Relaxed structures from a DFT study of the asymmetric 42° grain boundary (5 -1 2)/(2 -1 -1) in MnP-type RhSi

They can include metastable forms and reference structures, such as a clean host or a free molecule. Learned potentials proposed many of the starting structures, and made any amorphous part.

A form of the boundary (124 Rh and 124 Si atoms), relaxed in r2SCAN:
248
Lattice="8.9398 0 -0.0097 -1.9731 12.3873 0.0056 1.0813 0.406 31.0033" pbc="T T T"
Si 6.563 8.359 0.051
Rh 2.009 5.904 0.157
Si 0.995 9.687 0.22
Rh 1.007 12.094 0.162
Si 8.142 0.718 0.773
Rh 7.168 4.498 0.846
Rh 6.126 10.698 0.834
Si 2.586 2.052 0.939
Si -0.166 6.386 1.036
Rh 3.162 10.11 1.119
Rh 4.233 3.889 1.151
Si 3.226 7.723 1.198
Rh 0.399 2.526 1.828
Rh -0.624 8.725 1.834
Si -0.63 11.131 1.763
Si 4.731 0.082 1.903
Si 2.051 4.404 2.013
Rh 6.396 1.895 2.144
Rh 5.417 8.088 2.146
Si 5.44 5.704 2.212
Rh 2.533 0.569 2.836
Rh 1.598 6.781 2.843
Si 1.555 9.14 2.757
Si 4.903 10.417 2.932
Si 4.212 2.415 3.035
Rh 7.647 6.096 3.142
Rh 6.562 12.303 3.121
Si 7.583 3.71 3.177
Si 3.768 7.18 3.707
Rh 2.69 10.98 3.73
Rh 3.817 4.769 3.799
Si 7.202 8.378 3.948
Si 6.335 0.386 4.021
Rh 0.849 4.161 4.076
Rh -0.202 10.361 4.124
Si 0.796 1.738 4.16
Rh 5.971 2.736 4.848
Si 5.981 5.135 4.8
Rh 5.068 8.908 4.815
Si 0.446 6.515 4.921
Si 6.539 10.813 5
Rh 2.978 2.244 5.096
Rh 1.948 8.433 5.22
Si 0.915 12.161 5.243
Si 8.173 3.183 5.661
Rh 8.099 0.809 5.789
Si 2.551 4.747 5.8
Rh 7.229 6.86 5.879
Si 3.422 10.236 5.924
Rh 5.005 0.129 5.989
Rh 4.241 6.534 6.019
Si -0.312 9.074 6.091
Si 1.441 1.36 6.722
Rh 0.352 4.956 6.73
Rh -0.87 11.403 6.79
Si 4.639 2.522 6.858
Rh 5.463 10.397 7.173
Rh 6.647 4.026 7.33
Si 5.713 8.069 7.25
Si 2.549 7.153 7.377
Rh 1.564 10.239 7.466
Rh 2.494 3.341 7.663
Si 4.514 4.95 7.652
Rh 0.311 7.577 7.68
Si 8.316 0.17 8.07
Rh 6.076 1.241 8.112
Si 0.195 3.308 8.433
Si 3.639 9.784 8.435
Si 7.887 5.796 8.645
Si 2.479 12.058 8.751
Rh 6.973 7.937 9.397
Si 0.222 9.164 9.411
Rh 2.506 8.07 9.489
Si 6.953 10.409 9.46
Si 5.911 2.96 9.614
Rh 1.232 5.212 9.588
Rh 0.262 11.532 9.627
Rh 3.704 1.735 9.66
Rh 5.698 5.281 9.684
Rh 4.756 11.454 9.71
Rh 8.14 1.718 9.804
Si 3.469 4.151 9.763
Si 4.745 7.539 10.151
Si 1.451 1.327 10.306
Si 3.485 9.783 10.947
Si 0.101 3.651 11.006
Rh 3.555 5.878 11.421
Rh 8.033 5.872 11.379
Si 1.293 6.909 11.352
Si 6.784 0.706 11.528
Rh 7.083 12.031 11.493
Rh 2.617 12.055 11.454
Si 7.961 8.258 11.624
Rh 1.218 9.35 11.636
Rh 5.745 9.341 11.565
Rh 2.339 3.14 11.739
Si 4.58 2.086 11.801
Rh 6.793 3.141 11.818
Si 5.791 5.388 12.206
Si 0.37 11.593 12.15
Si 4.536 7.652 12.822
Si 1.08 1.443 12.923
Rh -0.894 9.937 13.388
Rh 3.605 9.914 13.383
Si 5.835 10.96 13.367
Rh 0.194 3.691 13.517
Rh 4.639 3.723 13.535
Si 2.4 4.832 13.467
Rh 2.265 7.217 13.549
Rh 3.325 0.986 13.638
Si 0.055 6.083 13.597
Rh 6.765 7.208 13.552
Rh 7.779 0.972 13.685
Si 3.566 12.298 13.678
Si 1.35 9.445 14.128
Si 6.877 3.277 14.267
Si 0.108 11.677 14.82
Si 5.633 5.532 14.894
Rh 4.634 7.755 15.333
Si 6.848 8.839 15.327
Rh 1.218 1.546 15.436
Si 3.424 2.651 15.415
Rh 0.153 7.761 15.355
Rh 5.663 1.559 15.456
Rh 2.352 11.243 15.549
Rh 7.861 5.041 15.65
Si 4.59 10.151 15.589
Rh 6.797 11.256 15.568
Si 1.166 3.963 15.678
Rh 3.381 5.047 15.671
Si 2.381 7.27 16.11
Si 7.906 1.125 16.184
Si 1.137 9.525 16.737
Si 6.664 3.357 16.877
Si 4.449 0.504 17.327
Rh 0.235 11.83 17.319
Si 7.96 6.719 17.408
Rh 4.689 11.816 17.367
Rh 1.249 5.594 17.452
Rh 5.749 5.585 17.455
Si 5.614 7.97 17.538
Rh 3.375 9.079 17.47
Rh 7.82 9.111 17.487
Si 2.179 1.842 17.637
Rh 4.409 2.888 17.621
Rh 8.909 2.865 17.616
Si 6.935 11.359 18.082
Si 3.478 5.15 18.182
Si 2.223 7.414 18.798
Si 7.644 1.209 18.854
Rh 1.221 9.661 19.186
Si 3.434 10.716 19.204
Rh 5.676 9.662 19.265
Rh 2.269 3.461 19.439
Rh 6.796 3.453 19.369
Si 0.053 4.544 19.381
Rh 0.931 0.771 19.512
Si 1.23 12.096 19.476
Rh 5.397 0.747 19.551
Rh -0.019 6.93 19.626
Rh 4.459 6.925 19.584
Si 6.721 5.893 19.652
Si 7.913 9.151 19.999
Si 4.529 3.019 20.057
Si 6.564 11.475 20.698
Si 3.27 5.264 20.853
Si 4.545 8.651 21.241
Rh -0.126 11.084 21.201
Rh 3.258 1.348 21.294
Rh 2.316 7.521 21.321
Rh 4.31 11.067 21.344
Rh 7.753 1.27 21.377
Rh 6.782 7.59 21.417
Si 2.104 9.842 21.39
Si 1.061 2.393 21.544
Rh 5.508 4.732 21.515
Si 7.792 3.638 21.593
Rh 1.041 4.865 21.607
Si 5.535 0.744 22.254
Si 0.127 7.006 22.359
Si 4.375 3.018 22.57
Si 7.819 9.494 22.572
Rh 1.938 11.561 22.893
Si -0.302 12.632 22.935
Rh 7.704 5.225 23.324
Rh 5.52 9.461 23.341
Si 3.5 7.852 23.352
Rh 6.451 2.563 23.539
Si 5.465 5.649 23.628
Rh 1.367 8.776 23.675
Rh 2.551 2.405 23.832
Si 2.301 4.733 23.754
Si 3.375 10.28 24.146
Rh 8.884 1.399 24.214
Rh 7.662 7.846 24.275
Si 6.573 11.442 24.283
Si 8.326 3.728 24.914
Rh 3.773 6.268 24.985
Rh 3.01 12.673 25.015
Si 4.592 2.566 25.08
Rh 0.786 5.942 25.125
Si 5.463 8.055 25.204
Rh -0.085 11.993 25.216
Si -0.158 9.619 25.343
Si 7.099 0.641 25.761
Rh 6.066 4.369 25.784
Rh 5.036 10.558 25.908
Si 1.476 1.989 26.004
Si 7.568 6.288 26.083
Rh 2.946 3.894 26.189
Si 2.034 7.667 26.205
Rh 2.044 10.066 26.156
Si 7.218 11.064 26.844
Rh 8.216 2.441 26.88
Rh 7.165 8.641 26.929
Si 1.679 12.416 26.983
Si 0.812 4.424 27.057
Rh 4.197 8.033 27.206
Rh 5.324 1.822 27.274
Si 4.246 5.622 27.297
Si 0.431 9.092 27.827
Rh 1.452 0.499 27.883
Rh 0.368 6.706 27.863
Si 3.803 10.387 27.969
Si 3.111 2.385 28.072
Si 6.459 3.662 28.247
Rh 6.417 6.021 28.161
Rh 5.481 12.233 28.169
Si 2.574 7.099 28.792
Rh 2.597 4.714 28.858
Rh 1.619 10.907 28.86
Si 5.963 8.398 28.992
Si 3.283 12.72 29.101
Si 8.644 1.671 29.241
Rh 8.638 4.077 29.17
Rh 7.615 10.276 29.176
Si 4.788 5.079 29.807
Rh 4.852 2.692 29.886
Rh 3.781 8.913 29.854
Si 8.18 6.416 29.969
Si 5.428 10.75 30.065
Rh 1.888 2.104 30.171
Rh 0.847 8.304 30.158
Si -0.128 12.084 30.231
Rh 7.008 0.708 30.842
Si 7.019 3.115 30.785
Rh 6.006 6.898 30.847
Si 1.451 4.443 30.953
